Relaxed structures from a DFT study of SiH2CH3 adsorbed on W(110)

They can include metastable forms and reference structures, such as a clean host or a free molecule. Learned potentials proposed many of the starting structures, and made any amorphous part.

A slab (CH5SiW64), relaxed in rev-vdW-DF2 with the first 32 atoms held:
71
Lattice="10.9878 0 0 -3.6626 10.3594 0 0 0 25" pbc="T T F"
W 0 0 6
W 2.747 0 6
W 5.494 0 6
W 8.241 0 6
W -0.916 2.59 6
W 1.831 2.59 6
W 4.578 2.59 6
W 7.325 2.59 6
W -1.831 5.18 6
W 0.916 5.18 6
W 3.663 5.18 6
W 6.41 5.18 6
W -2.747 7.769 6
W 0 7.769 6
W 2.747 7.769 6
W 5.494 7.769 6
W 0.916 1.295 8.243
W 3.663 1.295 8.243
W 6.41 1.295 8.243
W 9.156 1.295 8.243
W 0 3.885 8.243
W 2.747 3.885 8.243
W 5.494 3.885 8.243
W 8.241 3.885 8.243
W -0.916 6.475 8.243
W 1.831 6.475 8.243
W 4.578 6.475 8.243
W 7.325 6.475 8.243
W -1.831 9.064 8.243
W 0.916 9.064 8.243
W 3.663 9.064 8.243
W 6.41 9.064 8.243
W 0.013 0.008 10.488
W 2.768 0.017 10.462
W 1.827 2.594 10.494
W 4.581 2.594 10.494
W 7.33 2.583 10.485
W 10.069 2.593 10.488
W 0.909 5.185 10.494
W 3.654 5.181 10.492
W 6.402 5.158 10.464
W 9.147 5.188 10.496
W -0.002 7.772 10.494
W 2.745 7.773 10.487
W 5.501 7.758 10.493
W 8.233 7.782 10.483
W 1.837 10.357 10.486
W 4.592 10.352 10.499
W 3.652 1.28 12.646
W 5.487 3.877 12.64
W 4.555 6.469 12.639
W 0.907 1.307 12.657
W 6.408 1.288 12.655
W 9.149 1.313 12.669
W -0.007 3.902 12.663
W 2.741 3.878 12.664
W 8.25 3.864 12.658
W 7.315 6.432 12.693
W -0.903 6.485 12.686
W 1.818 6.475 12.663
W -1.795 9.095 12.659
W 0.925 9.056 12.666
W 3.653 9.063 12.668
W 6.362 9.103 12.749
H 7.264 6.492 14.53
Si 7.895 8.091 14.559
H 6.349 8.969 14.579
C -2.83 8.126 16.416
H -1.985 7.475 16.678
H -2.596 9.152 16.733
H 7.258 7.779 16.945

A slab (CH5SiW64), relaxed in rev-vdW-DF2 with the first 32 atoms held:
71
Lattice="10.9878 0 0 -3.6626 10.3594 0 0 0 25" pbc="T T F"
W 0 0 6
W 2.747 0 6
W 5.494 0 6
W 8.241 0 6
W -0.916 2.59 6
W 1.831 2.59 6
W 4.578 2.59 6
W 7.325 2.59 6
W -1.831 5.18 6
W 0.916 5.18 6
W 3.663 5.18 6
W 6.41 5.18 6
W -2.747 7.769 6
W 0 7.769 6
W 2.747 7.769 6
W 5.494 7.769 6
W 0.916 1.295 8.243
W 3.663 1.295 8.243
W 6.41 1.295 8.243
W 9.156 1.295 8.243
W 0 3.885 8.243
W 2.747 3.885 8.243
W 5.494 3.885 8.243
W 8.241 3.885 8.243
W -0.916 6.475 8.243
W 1.831 6.475 8.243
W 4.578 6.475 8.243
W 7.325 6.475 8.243
W -1.831 9.064 8.243
W 0.916 9.064 8.243
W 3.663 9.064 8.243
W 6.41 9.064 8.243
W 5.503 0.015 10.47
W -0.912 2.583 10.492
W 1.832 2.589 10.484
W 4.573 2.595 10.492
W 7.325 2.59 10.496
W 0.906 5.179 10.495
W 3.653 5.187 10.492
W 6.403 5.183 10.492
W 9.145 5.166 10.47
W -2.74 7.765 10.498
W 0.007 7.764 10.469
W 2.744 7.779 10.495
W 5.495 7.769 10.484
W -3.656 10.355 10.487
W -0.909 10.354 10.498
W 4.586 10.358 10.492
W 6.414 1.301 12.647
W 0.011 3.87 12.647
W 8.237 3.878 12.647
W 3.68 9.059 12.647
W 0.926 1.288 12.659
W 3.657 1.313 12.657
W 9.16 1.292 12.657
W 2.742 3.89 12.666
W 5.489 3.889 12.659
W -0.943 6.458 12.716
W 1.855 6.458 12.709
W 4.572 6.478 12.666
W 7.306 6.474 12.657
W -1.855 9.081 12.663
W 0.922 9.096 12.716
W 6.419 9.057 12.659
H -1.118 6.535 14.525
H 0.791 9.235 14.525
Si 0.35 7.522 14.594
C 0.389 7.496 16.467
H 0.295 6.463 16.828
H 1.336 7.922 16.826
H -0.443 8.09 16.875

A slab (CH5SiW64), relaxed in rev-vdW-DF2 with the first 32 atoms held:
71
Lattice="10.9878 0 0 -3.6626 10.3594 0 0 0 25" pbc="T T F"
W 0 0 6
W 2.747 0 6
W 5.494 0 6
W 8.241 0 6
W -0.916 2.59 6
W 1.831 2.59 6
W 4.578 2.59 6
W 7.325 2.59 6
W -1.831 5.18 6
W 0.916 5.18 6
W 3.663 5.18 6
W 6.41 5.18 6
W -2.747 7.769 6
W 0 7.769 6
W 2.747 7.769 6
W 5.494 7.769 6
W 0.916 1.295 8.243
W 3.663 1.295 8.243
W 6.41 1.295 8.243
W 9.156 1.295 8.243
W 0 3.885 8.243
W 2.747 3.885 8.243
W 5.494 3.885 8.243
W 8.241 3.885 8.243
W -0.916 6.475 8.243
W 1.831 6.475 8.243
W 4.578 6.475 8.243
W 7.325 6.475 8.243
W -1.831 9.064 8.243
W 0.916 9.064 8.243
W 3.663 9.064 8.243
W 6.41 9.064 8.243
W -0.001 0.001 10.484
W 2.743 0.007 10.492
W 5.494 0 10.496
W 1.825 2.594 10.487
W 4.571 2.591 10.492
W 7.316 2.574 10.47
W 10.065 2.595 10.498
W 0.909 5.184 10.498
W 3.661 5.18 10.484
W 6.412 5.17 10.494
W 9.149 5.185 10.469
W -2.737 7.77 10.495
W 0.012 7.783 10.47
W 2.753 7.766 10.492
W 5.504 7.763 10.492
W 4.583 10.355 10.492
W 6.405 1.289 12.647
W 5.477 3.891 12.647
W -1.842 9.079 12.647
W 0.92 9.071 12.647
W 0.905 1.302 12.659
W 3.659 1.298 12.657
W 9.162 1.277 12.657
W 0.024 3.868 12.663
W 2.737 3.892 12.659
W 8.234 3.854 12.716
W -0.888 6.491 12.716
W 1.85 6.475 12.657
W 4.584 6.472 12.665
W 7.301 6.492 12.709
W 3.668 9.061 12.659
W 6.414 9.06 12.665
H 8.365 3.716 14.524
H -0.717 6.415 14.525
Si 8.802 5.43 14.594
C 8.759 5.459 16.467
H 7.813 5.03 16.824
H -2.143 6.494 16.826
H -1.396 4.87 16.88
